Relaxed structures: P63/mmc Sc2O2S(0001) on Fm-3m Be2C(111)

3 cells of Sc2O2S(0001) on 4 of Be2C(111), with [01-10] along [10-1]; the film is strained by +0.1% and +0.1% in the plane and +0.0% along its normal. The learned potential PET-MAD placed the film on the substrate, for up to three pairs of terminations. DFT then relaxed up to 6 Å on each side of the interface, with the rest of the substrate held and the rest of the film rigid, and the same atoms of each slab alone.

The interface (64 Be, 32 C, 18 O, 9 S and 18 Sc atoms), relaxed in r2SCAN+rVV10:
141
Lattice="6.1166 0 0 -3.0583 5.2971 0 0 0 51.2" pbc="T T F"
Be 1.53 0.885 6.825
Be 4.588 0.885 6.825
Be 0 3.534 6.825
Be 3.059 3.534 6.825
C 0.001 1.767 7.298
C 3.06 1.767 7.298
C -1.528 4.415 7.298
C 1.531 4.415 7.298
Be 0.001 0.002 7.919
Be 3.059 0.002 7.919
Be -1.528 2.65 7.919
Be 1.53 2.65 7.919
Be 0.001 1.767 9.174
Be 3.059 1.767 9.174
Be -1.528 4.415 9.174
Be 1.53 4.415 9.174
C 0 0.001 9.81
C 3.058 0.001 9.81
C -1.529 2.649 9.81
C 1.529 2.649 9.81
Be 1.53 0.883 10.419
Be 4.588 0.883 10.419
Be 0 3.532 10.419
Be 3.059 3.532 10.419
Be 0 0 11.662
Be 3.058 0 11.662
Be -1.529 2.649 11.662
Be 1.529 2.649 11.662
C 1.529 0.883 12.286
C 4.587 0.883 12.286
C 0 3.531 12.286
C 3.058 3.531 12.286
Be 0 1.766 12.91
Be 3.058 1.766 12.91
Be -1.529 4.414 12.91
Be 1.529 4.414 12.91
Be 1.529 0.883 14.159
Be 4.587 0.883 14.159
Be 0 3.531 14.159
Be 3.058 3.531 14.159
C 0 1.766 14.783
C 3.058 1.766 14.783
C -1.529 4.414 14.783
C 1.529 4.414 14.783
Be 0 0 15.407
Be 3.058 0 15.407
Be -1.529 2.649 15.407
Be 1.529 2.649 15.407
Be 0 1.766 16.656
Be 3.058 1.766 16.656
Be -1.529 4.414 16.656
Be 1.529 4.414 16.656
C 0 0 17.28
C 3.058 0 17.28
C -1.529 2.649 17.28
C 1.529 2.649 17.28
Be 1.529 0.883 17.904
Be 4.587 0.883 17.904
Be 0 3.531 17.904
Be 3.058 3.531 17.904
Be 0 0 19.153
Be 3.058 0 19.153
Be -1.529 2.649 19.153
Be 1.529 2.649 19.153
C 1.529 0.883 19.777
C 4.587 0.883 19.777
C 0 3.531 19.777
C 3.058 3.531 19.777
Be 0 1.766 20.401
Be 3.058 1.766 20.401
Be -1.529 4.414 20.401
Be 1.529 4.414 20.401
Be 1.529 0.879 21.651
Be 4.586 0.883 21.662
Be -0.007 3.533 21.651
Be 3.059 3.536 21.651
C 0.007 1.774 22.267
C 3.047 1.767 22.267
C -1.529 4.414 22.27
C 1.533 4.403 22.268
Be 0.004 0.005 22.901
Be 1.53 2.647 22.873
Be 4.581 2.646 22.901
Be 0.006 5.29 22.901
Be 0.087 1.763 24.179
Be 3.015 1.843 24.181
Be 1.481 4.339 24.182
Be -1.53 4.414 24.227
C 0.009 0.05 24.751
C 4.537 2.632 24.751
C 0.039 5.263 24.751
C 1.527 2.647 24.872
Be 4.589 0.882 25
Be 1.723 0.884 25.502
Be -0.093 3.359 25.503
Be 2.96 3.693 25.501
O 2.297 0.857 27.157
O -0.405 2.874 27.157
O 2.691 4.205 27.157
Sc 4.584 0.877 27.597
Sc 1.527 2.645 27.743
Sc -1.532 4.411 27.92
S 0.437 0.893 29.519
S 3.587 2.578 29.519
S 0.553 4.463 29.52
Sc 4.583 0.879 31.332
Sc 1.525 2.645 31.332
Sc -1.533 4.41 31.346
O 2.53 0.878 31.835
O -0.509 2.658 31.835
O 2.553 4.398 31.835
O 4.583 0.879 33.468
O 1.525 2.645 33.468
O -1.534 4.41 33.468
Sc 2.544 0.878 33.991
Sc -0.514 2.644 33.991
Sc 2.544 4.41 33.991
S 0.506 0.877 35.785
S 3.564 2.643 35.785
S 0.506 4.408 35.785
Sc 2.544 0.878 37.578
Sc -0.514 2.643 37.578
Sc 2.544 4.409 37.578
O 4.583 0.878 38.1
O 1.525 2.643 38.1
O -1.533 4.409 38.1
O 2.54 0.877 39.73
O -0.518 2.642 39.73
O 2.54 4.408 39.73
Sc 4.58 0.876 40.245
Sc 1.522 2.642 40.245
Sc -1.536 4.408 40.245
S 0.502 0.876 42.032
S 3.56 2.641 42.032
S 0.502 4.407 42.032
Sc 4.58 0.877 43.814
Sc 1.521 2.643 43.814
Sc -1.537 4.409 43.814
O 2.542 0.879 44.389
O -0.517 2.645 44.389
O 2.541 4.411 44.389

The strained slab of P63/mmc Sc2O2S(0001) alone (18 O, 9 S and 18 Sc atoms), relaxed in r2SCAN+rVV10:
45
Lattice="6.1166 0 0 -3.0583 5.2971 0 0 0 30.24" pbc="T T F"
O 2.54 0.881 6.515
O -0.518 2.647 6.515
O 2.54 4.412 6.515
Sc 4.579 0.882 7.09
Sc 1.521 2.648 7.09
Sc -1.537 4.413 7.09
S 0.501 0.878 8.873
S 3.56 2.643 8.873
S 0.501 4.409 8.873
Sc 4.58 0.879 10.66
Sc 1.522 2.645 10.66
Sc -1.537 4.411 10.66
O 2.541 0.879 11.176
O -0.517 2.644 11.176
O 2.541 4.41 11.176
O 4.579 0.879 12.804
O 1.521 2.645 12.804
O -1.537 4.411 12.804
Sc 2.541 0.879 13.326
Sc -0.517 2.644 13.326
Sc 2.541 4.41 13.326
S 0.502 0.877 15.121
S 3.56 2.643 15.121
S 0.502 4.409 15.121
Sc 2.541 0.878 16.914
Sc -0.518 2.644 16.914
Sc 2.541 4.41 16.914
O 4.58 0.878 17.436
O 1.521 2.644 17.436
O -1.537 4.41 17.436
O 2.537 0.877 19.066
O -0.521 2.643 19.066
O 2.537 4.409 19.066
Sc 4.577 0.877 19.58
Sc 1.519 2.642 19.58
Sc -1.54 4.408 19.58
S 0.498 0.876 21.368
S 3.557 2.642 21.368
S 0.498 4.407 21.368
Sc 4.576 0.878 23.15
Sc 1.518 2.643 23.15
Sc -1.54 4.409 23.15
O 2.538 0.88 23.725
O -0.52 2.645 23.725
O 2.538 4.411 23.725
